Relaxed point defects in SnPOF7 (Pbca)

Each is one defect in a periodic cell, named by the atoms that it adds and removes. Nearby atoms may have rearranged, and its site needn't be the most stable one. Unless it was free, the lattice is the bulk crystal's, which may come from another functional.

Ga in place of one Sn atom (F56GaO8P8Sn7, charge -1), loosely relaxed in r2SCAN+rVV10:
80
Lattice="-10.0151 0 0 0 0 -10.4497 0 -11.0096 0" pbc="T T T"
F -2.834 -1.173 -10.167
F -7.17 -6.832 -10.123
F -2.059 -6.711 -10.129
Sn -6.68 -4.981 -9.934
O -5.864 -3.1 -9.942
Ga -8.255 -10.542 -9.836
O -9.268 -8.782 -9.831
F -7.46 -1.36 -9.835
F -4.746 -5.666 -9.297
F -5.379 -0.595 -9.324
F -9.69 -6.407 -9.178
F -0.105 -0.329 -9.225
P -5.912 -1.971 -8.949
P -9.463 -7.835 -8.744
F -7.913 -10.391 -8.085
F -7.168 -4.846 -8.076
F -4.654 -2.323 -8.077
F -0.65 -8.145 -7.868
F -5.699 -7.931 -7.852
F -3.353 -7.643 -7.941
F -9.406 -2.559 -7.872
F -1.736 -2.21 -7.942
F -8.347 -7.727 -7.731
F -6.864 -2.025 -7.75
F -2.978 -10.348 -7.632
F -2.026 -4.942 -7.614
P -4.502 -7.686 -6.967
P -0.571 -2.243 -6.989
F -4.639 -6.267 -6.486
F -0.385 -0.824 -6.534
F -9.707 -5.795 -6.375
F -5.367 -0.195 -6.383
O -4.376 -8.672 -5.889
O -0.694 -3.203 -5.881
Sn -3.442 -10.572 -5.784
Sn -1.602 -5.094 -5.746
F -6.986 -6.785 -5.55
F -2.871 -1.391 -5.592
F -2.175 -6.922 -5.547
F -8.099 -1.242 -5.455
F -7.94 -4.112 -4.954
F -1.962 -9.741 -4.893
F -7.107 -9.578 -4.851
F -3.074 -4.255 -4.864
Sn -8.489 -5.943 -4.721
Sn -6.545 -0.406 -4.721
O -9.397 -7.84 -4.555
O -5.641 -2.324 -4.641
F -4.61 -10.758 -4.096
F -0.391 -5.27 -4.087
F -9.569 -10.252 -3.955
F -5.455 -4.731 -4.016
P -5.552 -3.303 -3.553
P -9.482 -8.831 -3.473
F -8.04 -6.071 -2.856
F -6.872 -0.613 -2.831
F -1.671 -3.255 -2.664
F -4.353 -3.081 -2.663
F -3.352 -8.831 -2.596
F -0.68 -8.634 -2.599
F -6.708 -3.301 -2.586
F -9.336 -3.185 -2.618
F -8.34 -8.809 -2.494
F -5.705 -8.721 -2.5
F -3.165 -6.108 -2.393
F -1.613 -0.541 -2.339
P -0.511 -3.365 -1.7
P -4.497 -8.866 -1.608
F -0.504 -4.822 -1.317
F -5.464 -5.234 -1.162
F -4.499 -10.282 -1.114
F -9.316 -10.918 -1
O -4.424 -7.837 -0.564
O -0.524 -2.424 -0.58
Sn -3.566 -5.889 -0.517
F -8.224 -4.251 -0.367
F -2.962 -4.067 -0.387
Sn -1.248 -0.394 -0.443
F -6.905 -9.802 -0.286
F -1.872 -9.58 -0.287

Ga in place of one Sn atom (F56GaO8P8Sn7, charge +1), loosely relaxed in r2SCAN+rVV10:
80
Lattice="-10.0151 0 0 0 0 -10.4497 0 -11.0096 0" pbc="T T T"
F -7.792 -1.534 -10.268
F -1.899 -6.731 -10.225
F -3.181 -1.404 -10.16
O -9.078 -8.441 -10.063
Sn -6.449 -4.843 -9.849
O -5.522 -3.022 -9.818
Ga -8.778 -0.168 -9.783
F -7.445 -6.807 -9.663
F -4.678 -5.765 -9.305
F -5.41 -0.586 -9.246
F -0.528 -0.456 -9.167
F -9.403 -5.879 -9.083
P -8.912 -7.306 -8.907
P -5.461 -2 -8.753
F -8.026 -10.311 -8.467
F -0.258 -7.834 -8.381
F -6.923 -4.791 -8.002
F -5.531 -8.025 -7.902
F -3.191 -7.749 -7.935
F -9.385 -2.485 -7.762
F -1.728 -2.305 -7.817
F -4.287 -2.219 -7.843
F -6.655 -2.048 -7.83
F -8.121 -7.599 -7.652
F -2.969 -10.54 -7.577
F -1.98 -4.986 -7.577
P -4.355 -7.767 -6.977
P -0.57 -2.282 -6.852
F -4.539 -6.339 -6.539
F -0.462 -0.852 -6.399
F -5.331 -0.266 -6.386
F -9.624 -5.796 -6.31
O -4.295 -8.737 -5.882
O -0.636 -3.272 -5.775
Sn -3.414 -10.644 -5.704
Sn -1.549 -5.189 -5.708
F -8.034 -1.286 -5.658
F -2.105 -7.028 -5.579
F -2.898 -1.474 -5.454
F -6.913 -6.751 -5.438
F -7.115 -9.626 -5.008
F -3.042 -4.354 -4.852
F -1.952 -9.794 -4.815
Sn -6.573 -0.446 -4.75
F -7.945 -4.159 -4.706
O -9.382 -7.919 -4.645
Sn -8.469 -6.011 -4.604
O -5.668 -2.346 -4.623
F -4.674 -10.772 -4.068
F -9.59 -10.371 -4.145
F -0.389 -5.374 -4.009
F -5.444 -4.75 -3.973
P -9.467 -8.966 -3.623
P -5.524 -3.316 -3.533
F -7.042 -0.578 -2.887
F -8.286 -9.035 -2.686
F -0.617 -8.776 -2.678
F -5.601 -8.365 -2.734
F -8.117 -6.29 -2.724
F -1.65 -3.269 -2.732
F -4.285 -3.086 -2.7
F -3.302 -8.964 -2.574
F -3.201 -6.18 -2.46
F -6.62 -3.283 -2.493
F -9.307 -3.038 -2.547
F -2.008 -0.514 -2.344
P -4.534 -8.766 -1.743
P -0.532 -3.271 -1.724
F -4.952 -10.134 -1.265
F -0.436 -4.693 -1.242
F -5.48 -5.334 -1.096
F -9.724 -10.743 -0.889
O -4.428 -7.823 -0.617
Sn -3.447 -5.964 -0.565
O -0.678 -2.298 -0.632
Sn -1.693 -0.45 -0.453
F -3.006 -4.105 -0.412
F -7.842 -8.824 -0.264
F -8.006 -4.305 -0.335
F -2.319 -9.673 -0.137

Ga in place of one Sn atom (F56GaO8P8Sn7, atomic moments summing to 0.9 μB), loosely relaxed in r2SCAN+rVV10:
80
Lattice="-10.0151 0 0 0 0 -10.4497 0 -11.0096 0" pbc="T T T"
F -7.95 -1.152 -10.33
F -7.106 -6.836 -10.186
F -1.934 -6.807 -10.16
F -3.166 -1.411 -10.124
O -9.367 -8.648 -9.872
Sn -6.515 -5.019 -9.927
Ga -8.887 -10.538 -9.827
O -5.59 -3.111 -9.809
F -4.606 -5.729 -9.311
F -0.587 -0.275 -9.258
F -5.432 -0.687 -9.207
F -9.584 -6.279 -9.14
P -9.435 -7.721 -8.737
P -5.511 -2.11 -8.737
F -8.338 -10.477 -8.148
F -6.916 -4.888 -8.048
F -3.274 -7.701 -7.894
F -9.336 -2.399 -7.878
F -1.685 -2.269 -7.892
F -0.586 -7.996 -7.812
F -5.627 -7.918 -7.832
F -8.251 -7.731 -7.805
F -4.34 -2.319 -7.81
F -6.702 -2.119 -7.809
F -3.032 -10.441 -7.597
F -1.889 -5.006 -7.609
P -0.505 -2.227 -6.954
P -4.435 -7.698 -6.93
F -4.543 -6.273 -6.461
F -0.44 -0.808 -6.468
F -5.384 -0.216 -6.376
F -9.587 -5.827 -6.336
O -0.544 -3.23 -5.883
O -4.35 -8.684 -5.847
Sn -3.449 -10.598 -5.724
Sn -1.481 -5.124 -5.732
F -8.072 -1.284 -5.587
F -2.073 -6.941 -5.49
F -6.906 -6.834 -5.524
F -2.91 -1.423 -5.52
F -1.953 -9.769 -4.872
F -2.965 -4.243 -4.915
F -7.811 -4.146 -4.905
F -7.174 -9.619 -4.843
Sn -8.381 -5.973 -4.666
Sn -6.589 -0.441 -4.722
O -5.633 -2.326 -4.638
O -9.331 -7.847 -4.491
F -4.677 -10.752 -4.077
F -0.279 -5.265 -4.059
F -5.336 -4.724 -4.011
F -9.638 -10.239 -3.846
P -5.488 -3.3 -3.551
P -9.476 -8.814 -3.398
F -7.009 -0.657 -2.86
F -7.946 -6.103 -2.799
F -3.308 -8.83 -2.695
F -5.628 -8.355 -2.747
F -1.61 -3.336 -2.715
F -4.28 -3.033 -2.684
F -6.626 -3.332 -2.562
F -9.285 -3.032 -2.563
F -0.666 -8.527 -2.533
F -8.334 -8.848 -2.413
F -3.003 -6.084 -2.41
F -2.18 -0.642 -2.371
P -4.507 -8.714 -1.795
P -0.489 -3.286 -1.708
F -4.837 -10.113 -1.35
F -0.337 -4.704 -1.228
F -5.319 -5.178 -1.146
F -9.885 -10.703 -1.045
O -4.395 -7.76 -0.685
O -0.654 -2.295 -0.641
Sn -3.41 -5.904 -0.533
Sn -1.723 -0.461 -0.509
F -7.256 -10.329 -0.322
F -2.412 -9.68 -0.292
F -2.799 -4.091 -0.338
F -8.009 -4.1 -0.247
